Relaxed point defects in As2SeS2 (P21/c)

Each is one defect in a periodic cell, named by the atoms that it adds and removes. Nearby atoms may have rearranged, and its site needn't be the most stable one. Unless it was free, the lattice is the bulk crystal's, which may come from another functional.

As in place of one S atom (As25S23Se12, charge -1), relaxed in r2SCAN+rVV10:
60
Lattice="0 9.4585 0 1.5052 0 11.3066 13.431 0 -0.7138" pbc="T T T"
As 12.069 3.15 -0.456
As 7.594 3.188 -0.261
As 3.099 3.066 0.028
S 13.528 7.553 0.418
S 9.019 7.687 0.648
S 11.443 1.298 0.713
S 6.896 1.332 0.872
S 4.291 7.419 0.895
S 2.429 1.219 1.208
Se 9.178 4.081 1.313
Se 4.809 3.891 1.602
Se 0.315 3.985 1.848
As 12.54 5.999 1.832
As 8.002 6.236 2.114
As 3.56 5.839 2.401
As 12.817 1.308 2.5
As 8.317 1.045 2.606
As 3.903 1.168 2.927
Se 11.587 8.754 3.157
Se 7.03 8.638 3.335
S 13.842 6.02 3.661
Se 2.686 8.654 3.724
S 9.526 5.878 3.779
S 11.911 2.848 3.958
S 7.625 2.667 4.132
S 5.058 5.931 4.093
S 3.076 2.761 4.391
As 13.092 7.872 4.821
As 9.283 7.599 5.212
As 4.41 7.806 5.242
As 10.562 1.666 5.346
As 6.249 1.534 5.512
As 1.695 1.621 5.767
As 11.454 6.682 6.251
S 9.833 3.5 6.519
S 7.742 6.535 6.531
S 3.039 6.636 6.617
S 5.574 3.413 6.677
Se 12.284 0.914 6.948
S 1.051 3.503 6.921
Se 7.85 0.705 7.174
Se 3.354 0.768 7.352
As 6.654 8.115 7.775
As 11.006 8.502 7.895
As 2.137 8.207 8.036
As 11.321 3.604 8.229
As 6.878 3.414 8.518
As 2.407 3.534 8.72
Se 14.591 5.529 8.708
Se 10.115 5.589 9.084
Se 5.647 5.427 9.188
S 12.633 8.18 9.424
S 10.516 2.031 9.694
S 7.804 8.232 9.716
S 3.538 8.197 9.816
S 5.872 1.868 9.912
S 1.492 1.975 10.16
As 11.823 6.391 10.641
As 7.232 6.326 10.825
As 2.873 6.358 11.003

As in place of one S atom (As25S23Se12, charge +1), relaxed in r2SCAN+rVV10:
60
Lattice="0 9.4585 0 1.5052 0 11.3066 13.431 0 -0.7138" pbc="T T T"
As 12.243 3.149 -0.457
As 7.615 3.076 -0.208
As 2.838 2.918 -0.13
S 13.453 7.65 0.329
S 11.586 1.299 0.68
S 8.96 7.504 0.685
S 6.929 1.186 0.919
S 4.386 7.324 0.941
S 2.406 1.206 1.3
Se 9.304 3.908 1.35
Se 4.842 3.684 1.605
Se 0.368 4.057 1.88
As 12.685 6.133 1.853
As 8.079 5.902 2.098
As 3.573 5.732 2.397
As 8.384 1.105 2.64
As 12.852 1.328 2.564
As 3.959 1.763 2.865
Se 11.637 8.774 3.237
Se 7.126 8.624 3.434
Se 2.305 8.085 3.618
S 9.48 5.947 3.865
S 11.877 2.891 3.969
S 7.629 2.705 4.137
S 5.016 5.826 4.119
S 2.914 3.029 4.447
As 0.942 6.243 4.449
As 8.788 7.79 5.029
As 13.2 8.028 4.994
As 4.225 7.714 5.146
As 10.531 1.691 5.351
As 6.239 1.59 5.538
As 1.614 1.666 5.747
S 11.833 6.731 6.197
S 14.301 3.458 6.267
S 7.366 6.652 6.392
S 9.847 3.521 6.544
S 5.651 3.502 6.664
S 3.208 6.608 6.814
Se 12.191 0.846 6.99
Se 7.832 0.733 7.201
Se 3.353 0.793 7.203
As 10.988 8.29 7.715
As 6.53 8.217 7.858
As 2.192 8.257 8.064
As 11.294 3.514 8.282
As 6.819 3.339 8.575
As 2.451 3.711 8.556
Se 14.623 5.609 8.694
Se 10.097 5.514 9.039
Se 5.637 5.384 9.266
S 12.461 8.202 9.414
S 10.447 1.914 9.713
S 7.891 8.162 9.675
S 5.664 1.749 9.806
S 3.554 8.323 9.87
S 1.891 2.112 10.185
As 11.799 6.343 10.594
As 7.298 6.281 10.802
As 2.896 6.453 11.005

As in place of one S atom (As25S23Se12, atomic moments summing to 0.5 μB), loosely relaxed in r2SCAN+rVV10:
60
Lattice="0 9.4585 0 1.5052 0 11.3066 13.431 0 -0.7138" pbc="T T T"
As 12.083 3.091 -0.47
As 7.595 3.108 -0.213
As 3.119 3.068 0.006
S 13.427 7.545 0.41
S 11.436 1.25 0.729
S 8.934 7.529 0.661
S 4.458 7.495 0.894
S 6.933 1.248 0.958
S 2.434 1.213 1.171
Se 9.262 3.954 1.366
Se 4.789 3.912 1.602
Se 0.316 3.95 1.794
As 12.54 5.942 1.819
As 8.048 5.955 2.1
As 3.572 5.913 2.321
As 12.846 1.253 2.491
As 8.362 1.204 2.705
As 3.822 1.161 2.944
Se 11.649 8.711 3.231
Se 7.137 8.674 3.449
Se 2.599 8.615 3.683
S 11.966 2.837 3.939
S 9.473 5.977 3.852
S 4.964 5.937 4.093
S 7.52 2.784 4.17
S 3.004 2.751 4.395
As 0.708 5.892 4.404
As 13.286 7.894 4.875
As 8.811 7.827 5.028
As 4.32 7.815 5.243
As 10.603 1.678 5.332
As 6.139 1.628 5.54
As 1.628 1.617 5.796
S 11.898 6.713 6.197
S 7.437 6.659 6.4
S 9.946 3.53 6.505
S 5.488 3.487 6.715
S 3.034 6.656 6.694
Se 12.25 0.836 6.953
S 0.988 3.479 6.971
Se 7.806 0.777 7.131
Se 3.32 0.783 7.353
As 11.034 8.29 7.666
As 6.577 8.237 7.849
As 2.128 8.235 8.111
As 11.335 3.523 8.286
As 6.88 3.481 8.493
As 2.405 3.511 8.739
Se 14.625 5.516 8.747
Se 10.123 5.532 9
Se 5.663 5.488 9.215
S 12.458 8.231 9.413
S 7.969 8.198 9.625
S 10.442 1.934 9.707
S 5.973 1.904 9.918
S 3.528 8.226 9.881
S 1.509 1.929 10.153
As 11.798 6.369 10.579
As 7.319 6.345 10.801
As 2.857 6.379 11.051

As in place of one S atom (As25S23Se12, charge +3), relaxed in r2SCAN+rVV10:
60
Lattice="0 9.4585 0 1.5052 0 11.3066 13.431 0 -0.7138" pbc="T T T"
As 12.057 2.968 -0.562
As 7.643 3.054 -0.171
S 11.479 1.193 0.715
S 8.899 7.482 0.757
S 4.337 7.329 0.878
S 6.912 1.203 0.973
Se 13.55 4.127 0.981
S 0.171 7.565 1.134
S 2.355 1.273 1.263
As 12.204 6.091 1.297
Se 9.361 3.865 1.392
Se 4.769 3.746 1.541
As 8.099 5.81 2.181
As 3.527 5.787 2.363
As 12.852 1.319 2.518
As 8.39 1.065 2.671
As 3.896 1.795 2.847
Se 11.811 8.683 3.257
Se 7.124 8.569 3.436
Se 2.585 8.311 3.691
S 9.536 5.922 3.904
S 11.887 2.851 3.958
S 5.054 5.831 4.052
S 7.679 2.668 4.18
S 2.823 3.099 4.382
As 1.345 6.498 4.873
As 8.8 7.767 5.047
As 13.273 8.246 5.137
As 4.454 7.68 5.17
As 10.574 1.677 5.384
As 6.253 1.555 5.535
As 1.556 1.749 5.699
S 14.252 3.536 6.234
S 11.984 6.819 6.27
S 7.406 6.606 6.412
S 9.944 3.53 6.565
S 2.86 6.607 6.638
S 5.588 3.441 6.655
Se 12.241 0.873 7.09
Se 7.852 0.724 7.198
Se 3.288 0.855 7.205
As 11.064 8.295 7.802
As 6.573 8.206 7.863
As 2.038 8.443 8.109
As 11.369 3.419 8.319
As 6.827 3.342 8.523
As 2.352 3.644 8.604
Se 14.516 5.571 8.721
Se 10.213 5.473 9.068
Se 5.627 5.379 9.206
S 12.532 8.216 9.55
S 10.425 1.856 9.73
S 7.919 8.14 9.68
S 3.566 8.21 9.711
S 5.734 1.752 9.828
S 1.742 1.995 10.135
As 11.773 6.41 10.676
As 7.274 6.257 10.77
As 2.888 6.343 10.88
As 4.405 2.955 11.139

As in place of one S atom (As25S23Se12, charge +2, atomic moments summing to 0.7 μB), loosely relaxed in r2SCAN+rVV10:
60
Lattice="0 9.4585 0 1.5052 0 11.3066 13.431 0 -0.7138" pbc="T T T"
As 12.248 3.163 -0.461
As 7.608 3.04 -0.194
As 2.841 2.921 -0.145
S 13.548 7.676 0.357
S 11.607 1.3 0.664
S 8.866 7.457 0.694
S 6.889 1.175 0.948
S 4.365 7.281 0.931
S 2.389 1.221 1.288
Se 9.31 3.878 1.344
Se 4.852 3.681 1.645
As 12.708 6.14 1.802
Se 0.379 4.059 1.873
As 8.079 5.844 2.154
As 3.569 5.698 2.411
As 8.402 1.053 2.622
As 12.847 1.332 2.567
As 3.903 1.783 2.891
Se 11.659 8.769 3.238
Se 7.15 8.585 3.453
Se 2.296 8.147 3.591
S 9.56 5.933 3.854
S 11.864 2.881 3.967
S 7.709 2.658 4.144
S 4.991 5.863 4.142
S 2.839 3.081 4.431
As 0.943 6.295 4.439
As 8.847 7.764 5.025
As 13.217 8.064 5.017
As 4.185 7.759 5.135
As 10.536 1.673 5.369
As 6.282 1.549 5.513
As 1.559 1.727 5.756
S 11.895 6.728 6.232
S 14.247 3.519 6.273
S 7.467 6.596 6.395
S 5.644 3.456 6.621
S 9.871 3.5 6.567
S 3.075 6.668 6.772
Se 12.212 0.839 7.017
Se 7.849 0.705 7.202
Se 3.327 0.861 7.188
As 11.023 8.27 7.739
As 6.558 8.167 7.805
As 2.161 8.347 8.075
As 11.304 3.472 8.315
As 6.793 3.338 8.543
As 2.42 3.768 8.54
Se 14.605 5.661 8.721
Se 10.107 5.491 9.038
Se 5.591 5.382 9.193
S 12.445 8.187 9.494
S 10.425 1.867 9.729
S 7.854 8.132 9.672
S 5.661 1.746 9.794
S 3.597 8.342 9.835
S 1.897 2.151 10.165
As 11.749 6.318 10.64
As 7.246 6.239 10.763
As 2.933 6.478 10.959

As in place of one S atom (As25S23Se12, charge +3), loosely relaxed in HSE06:
60
Lattice="0 9.4585 0 1.5052 0 11.3066 13.431 0 -0.7138" pbc="T T T"
As 12.051 2.961 -0.559
As 2.925 3.004 -0.135
As 7.658 3.07 -0.147
S 13.569 7.548 0.35
S 11.483 1.217 0.746
S 8.901 7.457 0.724
S 4.324 7.283 0.853
S 6.928 1.246 1.004
Se 13.509 4.147 0.958
As 12.168 6.098 1.226
S 2.352 1.336 1.283
Se 9.351 3.886 1.401
Se 4.744 3.755 1.565
As 8.106 5.828 2.159
As 3.525 5.783 2.361
As 12.849 1.34 2.54
As 8.386 1.089 2.705
As 3.878 1.829 2.867
Se 11.863 8.694 3.249
Se 7.136 8.586 3.419
Se 2.602 8.336 3.681
S 9.521 5.96 3.881
S 11.894 2.813 4.008
S 5.041 5.847 4.037
S 7.664 2.651 4.216
S 2.823 3.1 4.412
As 1.357 6.579 4.848
As 8.78 7.784 5.021
As 4.441 7.693 5.148
As 13.299 8.291 5.137
As 10.575 1.65 5.424
As 6.26 1.531 5.57
As 1.573 1.74 5.727
S 12.018 6.841 6.237
S 14.278 3.493 6.267
S 7.392 6.624 6.373
S 9.946 3.494 6.597
S 2.859 6.645 6.594
S 5.595 3.4 6.687
Se 12.215 0.857 7.108
Se 7.839 0.7 7.216
Se 3.282 0.842 7.222
As 6.576 8.182 7.836
As 11.069 8.27 7.767
As 2.054 8.406 8.065
As 11.37 3.399 8.339
As 6.825 3.325 8.549
As 2.349 3.616 8.645
Se 14.53 5.55 8.707
Se 10.247 5.449 9.072
Se 5.643 5.355 9.199
S 12.519 8.196 9.515
S 7.909 8.097 9.647
S 3.559 8.168 9.674
S 10.439 1.874 9.765
S 5.73 1.781 9.863
S 1.739 2 10.172
As 11.776 6.409 10.644
As 7.27 6.238 10.749
As 2.874 6.333 10.854

As in place of one S atom (As25S23Se12, charge +1), relaxed in HSE06:
60
Lattice="0 9.4585 0 1.5052 0 11.3066 13.431 0 -0.7138" pbc="T T T"
As 12.272 3.166 -0.434
As 7.626 3.094 -0.18
As 2.857 2.963 -0.095
S 13.442 7.612 0.294
S 11.603 1.347 0.717
S 8.946 7.482 0.652
S 4.369 7.272 0.91
S 6.954 1.23 0.96
S 2.417 1.26 1.32
Se 9.29 3.934 1.361
Se 4.828 3.713 1.612
As 12.683 6.131 1.83
Se 0.382 4.071 1.893
As 8.077 5.918 2.08
As 3.555 5.722 2.385
As 12.852 1.343 2.598
As 8.386 1.125 2.683
As 3.962 1.805 2.878
Se 11.67 8.782 3.221
Se 7.141 8.641 3.427
Se 2.294 8.096 3.597
S 9.469 5.981 3.841
S 11.882 2.868 4.009
S 4.982 5.856 4.102
S 7.626 2.691 4.176
As 0.927 6.268 4.405
S 2.896 3.032 4.457
As 8.786 7.808 5.004
As 13.206 8.055 4.962
As 4.195 7.732 5.118
As 10.541 1.662 5.374
As 6.253 1.57 5.57
As 1.629 1.662 5.764
S 11.842 6.769 6.159
S 14.336 3.419 6.305
S 7.371 6.668 6.354
S 9.867 3.478 6.564
S 5.654 3.463 6.695
S 3.189 6.616 6.78
Se 12.173 0.824 6.994
Se 7.82 0.713 7.216
Se 3.342 0.78 7.22
As 10.99 8.276 7.686
As 6.537 8.198 7.824
As 2.18 8.247 8.034
As 11.297 3.501 8.297
As 6.809 3.329 8.605
As 2.461 3.691 8.597
Se 14.641 5.594 8.684
Se 10.115 5.493 9.028
Se 5.648 5.375 9.247
S 12.447 8.171 9.385
S 7.869 8.113 9.648
S 10.45 1.941 9.738
S 5.641 1.769 9.834
S 3.536 8.278 9.832
S 1.927 2.135 10.234
As 11.787 6.335 10.567
As 7.298 6.246 10.782
As 2.881 6.431 10.976

As in place of one S atom (As25S23Se12, atomic moments summing to 0.5 μB), relaxed in HSE06:
60
Lattice="0 9.4585 0 1.5052 0 11.3066 13.431 0 -0.7138" pbc="T T T"
As 12.083 3.096 -0.454
As 7.597 3.125 -0.195
As 3.123 3.088 0.034
S 13.458 7.527 0.377
S 8.934 7.51 0.624
S 11.439 1.288 0.759
S 4.443 7.485 0.857
S 6.943 1.298 0.99
S 2.45 1.265 1.215
Se 9.255 3.977 1.358
Se 4.768 3.931 1.607
Se 0.304 3.967 1.799
As 12.559 5.957 1.793
As 8.06 5.971 2.072
As 3.565 5.93 2.297
As 12.846 1.264 2.514
As 8.362 1.239 2.732
As 3.842 1.206 2.977
Se 11.664 8.721 3.201
Se 7.155 8.704 3.431
Se 2.622 8.655 3.676
S 9.46 6.018 3.827
S 11.983 2.803 3.979
S 4.949 5.978 4.064
S 7.527 2.771 4.212
S 3.017 2.76 4.436
As 0.671 5.899 4.397
As 13.279 7.92 4.828
As 8.796 7.846 5.006
As 4.307 7.828 5.225
As 10.619 1.651 5.359
As 6.158 1.613 5.574
As 1.653 1.61 5.816
S 11.907 6.74 6.146
S 7.421 6.678 6.362
S 9.953 3.484 6.53
S 3.003 6.66 6.645
S 5.497 3.443 6.756
Se 12.236 0.811 6.966
S 1.012 3.456 6.989
Se 7.787 0.753 7.16
Se 3.304 0.747 7.376
As 11.047 8.266 7.632
As 6.574 8.212 7.83
As 2.105 8.209 8.08
As 11.326 3.505 8.307
As 6.872 3.473 8.532
Se 14.632 5.488 8.746
As 2.398 3.491 8.761
Se 10.135 5.51 8.991
Se 5.671 5.473 9.219
S 12.458 8.186 9.377
S 7.959 8.167 9.603
S 10.434 1.95 9.73
S 3.508 8.176 9.84
S 5.972 1.924 9.964
S 1.512 1.936 10.186
As 11.791 6.355 10.552
As 7.312 6.336 10.782
As 2.853 6.347 11.021

As in place of one S atom (As25S23Se12, charge -1), relaxed in HSE06:
60
Lattice="0 9.4585 0 1.5052 0 11.3066 13.431 0 -0.7138" pbc="T T T"
As 12.105 3.118 -0.41
As 7.597 3.127 -0.193
As 3.133 3.088 0.047
S 13.408 7.53 0.317
S 8.936 7.52 0.621
S 11.467 1.296 0.795
S 4.457 7.523 0.85
S 6.959 1.286 0.983
S 2.471 1.255 1.21
Se 9.244 3.988 1.365
Se 4.781 3.955 1.579
Se 0.339 3.975 1.829
As 12.651 5.984 1.88
As 8.057 5.988 2.07
As 3.52 5.938 2.238
As 12.879 1.285 2.549
As 8.362 1.241 2.737
As 3.814 1.073 2.991
Se 11.747 8.731 3.272
Se 7.158 8.715 3.452
Se 2.388 8.478 3.593
S 9.471 6.025 3.813
S 12.003 2.829 4.003
S 4.851 5.971 4.042
S 7.514 2.779 4.203
S 3.043 2.668 4.422
As 0.858 5.995 4.362
As 13.362 7.86 4.886
As 8.826 7.854 4.998
As 4.124 7.824 5.149
As 10.648 1.645 5.357
As 6.137 1.619 5.558
As 1.62 1.619 5.82
S 11.852 6.746 6.16
S 7.439 6.694 6.344
S 9.956 3.475 6.534
S 5.48 3.452 6.741
S 2.98 6.642 6.686
Se 12.253 0.821 6.979
S 1.065 3.488 6.993
Se 7.781 0.767 7.135
Se 3.267 0.733 7.367
As 11.036 8.279 7.632
As 6.566 8.225 7.799
As 2.094 8.199 8.109
As 11.339 3.512 8.302
As 6.862 3.5 8.514
As 2.417 3.451 8.789
Se 14.666 5.463 8.758
Se 10.139 5.504 9.015
Se 5.653 5.498 9.186
S 12.459 8.179 9.375
S 7.935 8.18 9.58
S 10.451 1.964 9.738
S 3.541 8.177 9.829
S 5.993 1.948 9.949
S 1.47 1.921 10.198
As 11.806 6.355 10.562
As 7.284 6.351 10.771
As 2.862 6.368 11.037

One Se vacancy (As24S24Se11, charge +2), loosely relaxed in r2SCAN+rVV10:
59
Lattice="0 9.4585 0 1.5052 0 11.3066 13.431 0 -0.7138" pbc="T T T"
As 12.181 3.061 -0.415
As 7.686 3.159 -0.267
As 3.073 3.128 0.066
S 12.974 7.374 0.371
S 11.541 1.17 0.717
S 9.315 7.699 0.735
S 6.953 1.324 0.887
S 4.465 7.551 0.887
Se 9.362 4.043 1.229
S 2.406 1.293 1.262
Se 4.822 3.964 1.585
As 8.143 6.074 1.913
Se 0.359 3.897 1.984
As 12.464 5.768 2.059
As 3.625 5.963 2.346
As 8.481 0.901 2.453
As 12.709 1.266 2.648
As 3.897 1.229 2.953
Se 7.036 8.589 3.264
Se 11.541 8.7 3.39
Se 2.698 8.679 3.691
S 11.604 2.923 3.862
S 9.253 5.895 3.859
S 5.071 5.985 4.076
S 8.045 2.509 4.19
S 0.611 6.07 4.332
S 3.1 2.792 4.46
As 13.245 7.799 4.881
As 8.649 7.802 4.97
As 10.134 1.934 5.213
As 4.395 7.835 5.259
As 6.297 1.634 5.634
As 1.757 1.563 5.791
S 11.942 6.374 6.109
S 14.33 3.304 6.28
S 7.309 6.703 6.424
S 9.679 3.731 6.496
S 5.658 3.515 6.677
S 3.055 6.676 6.664
Se 7.816 0.773 7.285
Se 3.464 0.782 7.379
As 10.892 7.61 7.709
As 6.558 8.238 7.973
As 11.313 3.729 8.08
As 2.158 8.283 8.059
As 6.878 3.527 8.604
Se 14.587 5.498 8.632
As 2.399 3.49 8.671
Se 10.087 5.681 8.982
Se 5.606 5.528 9.237
S 12.501 8.282 9.188
S 10.602 2.134 9.571
S 8.041 8.163 9.674
S 5.861 1.948 9.937
S 3.418 8.199 9.944
S 1.642 1.941 10.207
As 12.229 6.596 10.683
As 7.278 6.326 10.847
As 2.673 6.357 11.022

One Se vacancy (As24S24Se11), loosely relaxed in r2SCAN+rVV10:
59
Lattice="0 9.4585 0 1.5052 0 11.3066 13.431 0 -0.7138" pbc="T T T"
As 12.104 3.115 -0.392
As 7.617 3.146 -0.229
As 3.175 3.091 0.015
S 13.456 7.486 0.426
S 8.937 7.661 0.524
S 11.312 1.329 0.813
S 4.506 7.538 0.866
S 6.964 1.336 0.998
S 2.517 1.235 1.184
Se 9.261 4.061 1.327
Se 4.799 3.962 1.622
As 12.53 5.893 1.826
Se 0.366 3.887 1.901
As 8.041 6.075 1.967
As 3.597 5.984 2.318
As 12.877 1.013 2.402
As 8.325 1.338 2.813
As 3.872 1.221 2.986
Se 11.547 8.54 3.052
Se 7.076 8.759 3.405
S 13.846 5.905 3.665
Se 2.676 8.665 3.71
S 9.375 6.027 3.786
S 12.264 2.418 4.148
S 5.018 5.98 4.076
S 7.383 2.887 4.223
S 2.948 2.76 4.448
As 13.167 7.811 4.725
As 8.718 7.865 4.99
As 4.36 7.812 5.278
As 10.781 1.285 5.443
As 6.004 1.68 5.542
As 1.69 1.551 5.9
S 11.707 6.874 6.155
S 7.38 6.674 6.372
S 10.187 3.182 6.518
S 2.973 6.66 6.648
S 5.349 3.501 6.772
Se 7.703 0.793 7.08
S 1.01 3.399 7.06
As 10.983 8.595 7.448
Se 3.425 0.773 7.473
As 6.541 8.234 7.857
As 2.153 8.243 8.119
As 11.464 3.494 8.361
As 6.86 3.512 8.454
As 2.409 3.425 8.826
Se 14.651 5.469 8.779
Se 10.166 5.506 8.877
Se 5.675 5.51 9.231
S 12.434 8.43 9.175
S 8.022 8.203 9.568
S 10.543 1.937 9.783
S 3.55 8.166 9.892
S 6.073 1.94 9.953
S 1.446 1.87 10.235
As 11.809 6.561 10.388
As 7.362 6.372 10.776
As 2.882 6.32 11.062

One Se vacancy (As24S24Se11, charge -2), loosely relaxed in r2SCAN+rVV10:
59
Lattice="0 9.4585 0 1.5052 0 11.3066 13.431 0 -0.7138" pbc="T T T"
As 12.017 3.083 -0.479
As 7.593 3.052 -0.172
As 3.169 3.072 0.006
S 13.503 7.497 0.436
S 8.899 7.48 0.62
S 11.306 1.278 0.725
S 4.547 7.536 0.879
S 6.985 1.258 1
S 2.563 1.213 1.178
Se 9.293 3.946 1.436
Se 4.804 3.948 1.628
Se 0.302 3.916 1.778
As 12.551 5.924 1.841
As 8.068 5.937 2.128
As 3.601 5.981 2.294
As 12.859 1.128 2.378
As 8.451 1.387 2.913
As 3.867 1.271 3.035
Se 11.609 8.605 3.087
Se 7.228 8.772 3.51
S 13.912 5.934 3.628
Se 2.652 8.695 3.701
S 9.505 6.014 3.871
S 12.182 2.599 3.96
S 4.97 5.986 4.09
S 7.319 2.902 4.197
S 2.852 2.793 4.432
As 13.18 7.823 4.799
As 8.885 7.87 5.089
As 10.556 1.531 5.208
As 4.314 7.831 5.284
As 6.086 1.632 5.569
As 1.519 1.575 5.829
S 11.711 6.931 6.221
S 14.314 3.4 6.319
S 9.977 3.376 6.356
S 7.453 6.691 6.404
S 2.925 6.67 6.642
S 5.391 3.475 6.759
Se 7.878 0.795 7.094
Se 3.31 0.751 7.392
As 11.406 8.755 7.572
As 6.647 8.277 7.861
As 2.072 8.24 8.12
As 11.29 3.473 8.236
As 6.888 3.511 8.448
Se 14.581 5.468 8.736
As 2.348 3.433 8.754
Se 10.14 5.511 8.892
Se 5.708 5.509 9.24
S 12.576 8.15 9.383
S 8.084 8.197 9.605
S 10.402 1.902 9.674
S 6.045 1.941 9.922
S 3.509 8.159 9.867
S 1.471 1.877 10.202
As 11.778 6.338 10.512
As 7.41 6.366 10.786
As 2.836 6.299 11.029

One Se vacancy (As24S24Se11, charge -1, atomic moments summing to 0.5 μB), relaxed in r2SCAN+rVV10:
59
Lattice="0 9.4585 0 1.5052 0 11.3066 13.431 0 -0.7138" pbc="T T T"
As 12.035 3.098 -0.467
As 7.622 3.097 -0.189
As 3.191 3.088 0.006
S 13.46 7.504 0.416
S 8.927 7.534 0.607
S 11.304 1.291 0.732
S 4.515 7.536 0.883
S 7.002 1.276 1.017
S 2.547 1.228 1.173
Se 9.295 3.971 1.403
Se 4.801 3.956 1.631
Se 0.312 3.92 1.8
As 12.523 5.924 1.823
As 8.068 5.976 2.084
As 3.59 5.978 2.313
As 12.861 1.091 2.359
As 8.387 1.341 2.849
As 3.866 1.24 3.007
Se 11.571 8.6 3.074
Se 7.173 8.747 3.483
S 13.871 5.935 3.632
Se 2.65 8.68 3.696
S 9.47 6.004 3.856
S 12.236 2.587 3.976
S 4.976 5.981 4.097
S 7.371 2.884 4.215
S 2.896 2.776 4.429
As 13.167 7.823 4.756
As 8.837 7.858 5.061
As 10.762 1.474 5.324
As 4.316 7.826 5.282
As 6.076 1.644 5.57
As 1.568 1.582 5.841
S 11.738 6.86 6.192
S 14.352 3.42 6.308
S 10.1 3.326 6.42
S 7.43 6.686 6.404
S 2.923 6.672 6.642
S 5.389 3.479 6.774
Se 7.81 0.799 7.103
Se 3.334 0.772 7.41
As 11.153 8.595 7.555
As 6.602 8.262 7.869
As 2.089 8.254 8.113
As 11.368 3.474 8.293
As 6.897 3.527 8.452
Se 14.597 5.475 8.741
As 2.358 3.438 8.765
Se 10.167 5.498 8.922
Se 5.698 5.513 9.242
S 12.49 8.25 9.315
S 8.045 8.21 9.611
S 10.429 1.899 9.7
S 6.101 1.952 9.948
S 3.509 8.173 9.866
S 1.447 1.879 10.194
As 11.804 6.404 10.497
As 7.385 6.374 10.797
As 2.838 6.317 11.031

One Se vacancy (As24S24Se11, charge +1, atomic moments summing to 0.5 μB), loosely relaxed in r2SCAN+rVV10:
59
Lattice="0 9.4585 0 1.5052 0 11.3066 13.431 0 -0.7138" pbc="T T T"
As 12.137 3.117 -0.47
As 7.645 3.132 -0.256
As 3.054 3.078 0.061
S 13.446 7.565 0.406
S 9.016 7.561 0.623
S 11.519 1.231 0.685
S 4.417 7.491 0.901
S 6.899 1.314 0.962
S 2.355 1.253 1.254
Se 9.33 3.957 1.283
Se 4.776 3.928 1.597
As 12.498 6.008 1.82
Se 0.304 3.993 1.888
As 8.105 5.964 2.027
As 3.567 5.916 2.371
As 8.468 0.911 2.478
As 12.705 1.326 2.589
As 3.853 1.167 2.942
Se 11.528 8.744 3.221
Se 7.113 8.561 3.346
S 13.818 6.004 3.665
Se 2.657 8.635 3.718
S 9.469 5.942 3.832
S 11.621 2.935 3.883
S 5.034 5.944 4.084
S 8.046 2.518 4.242
S 3.095 2.756 4.437
As 13.161 7.861 4.809
As 8.785 7.775 5.02
As 10.169 1.926 5.23
As 4.369 7.799 5.265
As 6.295 1.597 5.613
As 1.737 1.576 5.804
S 11.752 6.779 6.228
S 7.431 6.608 6.402
S 9.781 3.711 6.556
S 5.658 3.462 6.696
S 3.021 6.64 6.651
S 0.959 3.388 6.963
Se 7.797 0.694 7.255
Se 3.445 0.768 7.361
As 11.148 8.491 7.59
As 6.565 8.12 7.911
As 2.185 8.245 8.085
As 11.311 3.558 8.247
As 6.902 3.442 8.61
As 2.417 3.542 8.679
Se 14.62 5.531 8.696
Se 10.175 5.55 9.035
Se 5.657 5.461 9.231
S 12.511 8.292 9.336
S 10.481 1.934 9.654
S 7.996 8.128 9.657
S 3.56 8.192 9.873
S 5.879 1.886 9.964
S 1.597 1.974 10.166
As 11.893 6.419 10.541
As 7.291 6.303 10.861
As 2.844 6.359 11.04

One Se vacancy (As24S24Se11, charge +2), loosely relaxed in HSE06:
59
Lattice="0 9.4585 0 1.5052 0 11.3066 13.431 0 -0.7138" pbc="T T T"
As 12.189 3.077 -0.377
As 7.695 3.189 -0.237
As 3.089 3.147 0.091
S 12.941 7.352 0.329
S 11.536 1.204 0.748
S 9.356 7.683 0.725
S 6.976 1.365 0.915
S 4.456 7.526 0.854
S 2.423 1.33 1.286
Se 9.356 4.065 1.255
Se 4.812 3.984 1.594
As 8.168 6.09 1.895
Se 0.35 3.921 1.988
As 12.458 5.788 2.023
As 3.621 5.975 2.319
As 8.487 0.929 2.477
As 12.697 1.289 2.671
As 3.888 1.25 2.985
Se 7.053 8.617 3.254
Se 11.548 8.713 3.364
Se 2.703 8.703 3.679
S 9.269 5.936 3.839
S 11.566 2.903 3.871
S 5.049 6.03 4.048
S 8.066 2.493 4.222
S 0.581 6.114 4.293
S 3.085 2.776 4.49
As 8.644 7.825 4.939
As 13.225 7.806 4.859
As 10.124 1.896 5.231
As 4.375 7.858 5.232
As 6.331 1.617 5.65
As 1.761 1.552 5.821
S 11.963 6.37 6.097
S 14.354 3.265 6.335
S 7.309 6.713 6.368
S 9.691 3.689 6.513
S 3.042 6.693 6.626
S 5.683 3.475 6.7
Se 7.826 0.758 7.305
Se 3.431 0.76 7.393
As 10.91 7.574 7.697
As 6.56 8.22 7.917
As 2.142 8.26 8.03
As 11.297 3.73 8.101
As 6.883 3.517 8.625
Se 14.59 5.479 8.62
As 2.398 3.463 8.726
Se 10.098 5.66 8.962
Se 5.622 5.506 9.222
S 12.502 8.231 9.179
S 10.616 2.171 9.617
S 8.018 8.125 9.623
S 3.393 8.162 9.907
S 5.88 1.967 9.971
S 1.646 1.954 10.269
As 12.237 6.565 10.665
As 7.265 6.32 10.809
As 2.648 6.35 11.003
